Relaxed crystal structures

Ir2Al2Si (P-3m1), relaxed in r2SCAN:
{"group": "P-3m1", "cell": {"a": 4.076, "c": 5.216}, "sites": [["Si", "1a", 0, 0, 0], ["Ir", "2d", "1/3", "2/3", 0.1532], ["Al", "2d", "1/3", "2/3", 0.6353]]}

Pt2Al2Si (P-3m1), relaxed in r2SCAN:
{"group": "P-3m1", "cell": {"a": 4.133, "c": 5.31}, "sites": [["Si", "1a", 0, 0, 0], ["Pt", "2d", "1/3", "2/3", 0.1765], ["Al", "2d", "1/3", "2/3", 0.6453]]}

TiBe2C2 (P-3m1), relaxed in r2SCAN:
{"group": "P-3m1", "cell": {"a": 3.053, "c": 10.056}, "sites": [["C", "1a", 0, 0, 0], ["Ti", "2d", "1/3", "2/3", 0.8757], ["C", "2d", "1/3", "2/3", 0.2547], ["Be", "2c", 0, 0, 0.3099], ["Be", "2d", "1/3", "2/3", 0.4385], ["C", "1b", 0, 0, 0.5]]}

TiBe2C2 (Pnnm), relaxed in r2SCAN:
{"group": "Pnnm", "cell": {"a": 6.286, "b": 4.846, "c": 3.001}, "sites": [["Ti", "2a", 0, 0, 0], ["C", "4g", 0.3349, 0.2609, 0], ["Be", "4g", 0.1837, 0.5667, 0]]}
